Relaxed surfaces of GeSi (R-3m)

Miller indices refer to the conventional cell with roughly a = 3.9 Å, c = 38.5 Å. A slab's termination, or an adsorbate's site, needn't be the most stable one. Unless it was free, the lattice is the bulk crystal's, which may come from another functional.

A (01-15) slab (32 Ge and 32 Si atoms), relaxed in r2SCAN:
64
Lattice="7.8526 0 0 1.9632 14.0254 0 0 0 25.7001" pbc="T T F"
Ge 6.489 11.849 6.659
Si 7.843 2.367 7.174
Ge 2.535 7.487 7.374
Ge 8.918 11.92 7.434
Si 3.912 2.257 7.845
Si 0.012 0.047 8.069
Ge 4.92 7.674 8.055
Si 5.938 13.892 8.078
Si 1.87 3.287 8.425
Si 5.965 3.253 8.407
Ge 5.89 9.978 8.406
Ge 1.959 9.761 8.494
Ge 2.04 5.673 9.148
Ge 5.869 5.61 9.172
Si 3.956 13.853 9.375
Si 7.857 13.872 9.451
Ge 7.807 9.907 9.936
Ge 3.93 10.111 9.923
Si 2.02 1.951 10.396
Si 5.931 1.978 10.435
Ge 7.879 5.964 10.562
Ge 3.946 5.902 10.706
Si 7.837 12.101 10.981
Si 3.94 12.219 11.042
Ge 3.946 8.226 11.579
Ge 7.828 8.164 11.636
Si 3.966 2.203 11.72
Si 7.901 2.242 11.688
Si 1.939 12.429 12.285
Si 5.917 12.405 12.334
Ge 7.881 4.464 12.561
Ge 3.994 4.409 12.663
Ge 1.969 8.552 12.976
Ge 5.886 8.465 13.087
Si 7.812 0.539 13.315
Si 3.954 0.521 13.359
Si 1.987 10.751 13.923
Ge 1.989 4.793 13.982
Si 5.939 10.693 13.958
Ge 5.959 4.707 14.091
Si 1.94 0.756 14.571
Si 5.89 0.818 14.7
Ge 2.008 7.073 14.932
Ge 5.877 6.952 15.085
Si 3.966 10.951 15.207
Si 7.906 11.008 15.251
Ge 1.951 2.931 15.584
Ge 5.922 2.947 15.845
Si 3.934 13.085 16.182
Si 7.884 13.127 16.285
Ge 7.905 7.342 16.436
Ge 3.881 7.247 16.521
Ge 3.838 3.197 17.148
Ge 7.954 2.948 17.241
Si 4.037 9.644 17.221
Si 7.795 9.697 17.24
Ge 0.984 5.274 17.577
Si 5.902 12.905 17.575
Si 2.024 13.08 17.568
Si 2.007 10.687 17.801
Ge 3.033 1.022 18.223
Ge 3.348 5.451 18.311
Si 5.882 10.58 18.467
Ge 0.621 1.089 19.003

A (10-11) slab (16 Ge and 16 Si atoms), relaxed in r2SCAN:
32
Lattice="3.9263 0 0 -1.9632 12.8795 0 0 0 27.2404" pbc="T T F"
Ge -0.001 10.384 7.355
Si 1.962 6.64 7.806
Si -0.002 7.96 7.945
Ge 0.001 1.11 8.126
Ge 1.962 11.478 8.44
Ge 1.965 2.186 9.177
Si 1.963 4.709 9.307
Si -0.001 7.684 10.301
Si 0 5.339 10.492
Ge 1.963 11.006 10.904
Si 1.962 8.617 11.234
Ge 1.964 1.587 11.659
Ge 0 12.037 11.938
Si 0 4.788 12.759
Ge 0.001 2.4 12.899
Si 1.963 8.074 13.521
Si 1.964 5.704 13.72
Ge -0.001 11.377 14.341
Si 0 8.989 14.482
Ge 0 1.74 15.302
Ge 1.963 12.191 15.581
Si 1.964 5.16 16.006
Ge 1.963 2.771 16.336
Si 0 8.438 16.748
Si 0.001 6.094 16.939
Si 1.963 9.069 17.934
Ge 1.962 11.591 18.063
Ge 1.964 2.299 18.8
Ge -0.001 12.667 19.115
Si 0.002 5.817 19.296
Si 1.964 7.137 19.434
Ge 0.001 3.393 19.886

A (10-11) slab (16 Ge and 16 Si atoms), relaxed in r2SCAN:
32
Lattice="3.9263 0 0 -1.9632 12.8795 0 0 0 27.2404" pbc="T T F"
Si 1.963 6.415 7.517
Ge 0 1.215 7.908
Si 0 7.704 7.892
Ge 0 10.098 8.04
Ge 1.963 11.516 8.515
Ge 1.963 2.179 9.184
Si 1.963 4.704 9.276
Si 0 7.735 10.281
Si 0 5.364 10.453
Ge 1.963 11.003 10.982
Si 1.963 8.622 11.251
Ge 1.963 1.592 11.638
Ge 0 12.045 11.995
Si 0 4.811 12.728
Ge 0 2.417 12.854
Si 1.963 8.067 13.528
Si 1.963 5.71 13.713
Ge 0 11.361 14.386
Si 0 8.966 14.512
Ge 0 1.733 15.246
Ge 1.963 12.185 15.602
Si 1.963 5.155 15.989
Ge 1.963 2.774 16.259
Si 0 8.414 16.787
Si 0 6.042 16.959
Si 1.963 9.073 17.965
Ge 1.963 11.598 18.056
Ge 1.963 2.261 18.725
Ge 0 3.68 19.201
Si 0 6.073 19.349
Ge 0 12.562 19.332
Si 1.963 7.362 19.724

A (0 1 -1 11) slab (40 Ge and 40 Si atoms), relaxed in r2SCAN:
80
Lattice="7.8526 0 0 1.9632 17.8897 0 0 0 25.5393" pbc="T T F"
Ge 5.235 13.808 6.526
Ge 2.587 13.842 6.604
Ge 9.281 17.685 7.422
Si 1.966 6.895 7.57
Si 5.887 6.934 7.551
Si 5.913 4.685 7.834
Si 1.959 4.646 7.856
Ge 2.027 12.086 8.136
Ge 5.795 12.068 8.114
Ge 6.91 17.482 8.119
Si 3.951 3.567 8.419
Si 7.847 3.546 8.463
Ge 5.874 15.26 8.503
Ge 1.952 15.422 8.493
Si 3.93 7.068 8.919
Si 7.848 7.086 8.906
Ge 7.838 11.256 9.205
Si 7.78 1.336 9.306
Ge 3.912 11.112 9.288
Si 3.973 1.421 9.396
Ge 7.868 15.105 9.981
Ge 3.911 15.273 9.968
Si 3.927 5.124 10.243
Si 7.846 5.148 10.25
Ge 3.919 8.95 10.434
Ge 7.842 9.015 10.371
Si 1.933 1.146 10.625
Si 5.919 1.221 10.772
Ge 7.822 12.915 11.05
Ge 3.905 12.982 10.966
Si 1.961 4.86 11.514
Si 5.886 4.862 11.532
Si 7.837 16.909 11.65
Si 3.946 16.934 11.693
Ge 1.946 8.833 11.865
Ge 5.886 8.841 11.868
Si 1.951 2.71 12.45
Ge 1.953 12.721 12.421
Ge 5.853 12.729 12.429
Si 5.9 2.755 12.561
Si 1.954 16.655 12.935
Si 5.897 16.697 13.033
Ge 1.955 6.679 13.059
Ge 5.852 6.689 13.063
Ge 1.945 10.567 13.618
Ge 5.886 10.574 13.62
Si 3.906 2.472 13.792
Si 7.878 2.502 13.844
Si 1.962 14.545 13.957
Si 5.887 14.548 13.972
Ge 7.828 6.492 14.436
Ge 3.902 6.426 14.521
Si 7.87 0.301 14.723
Si 3.899 0.37 14.86
Ge 7.843 10.394 15.115
Ge 3.917 10.456 15.051
Si 3.922 14.281 15.243
Si 7.854 14.261 15.239
Ge 3.877 4.134 15.517
Ge 7.896 4.305 15.509
Si 5.929 0.098 16.103
Si 1.89 0.177 16.177
Ge 3.91 8.296 16.197
Ge 7.842 8.152 16.28
Si 3.923 12.337 16.566
Si 7.855 12.322 16.583
Ge 5.872 4.132 16.948
Ge 1.951 4.002 17.029
Si 3.922 15.867 17.038
Si 7.877 15.83 17.057
Ge 6.91 1.92 17.371
Ge 2.03 7.325 17.358
Ge 5.798 7.336 17.362
Si 5.885 14.758 17.633
Si 1.988 14.723 17.656
Si 1.968 12.474 17.934
Si 5.885 12.508 17.919
Ge 1.43 1.722 18.064
Ge 2.606 5.581 18.902
Ge 5.255 5.585 18.94
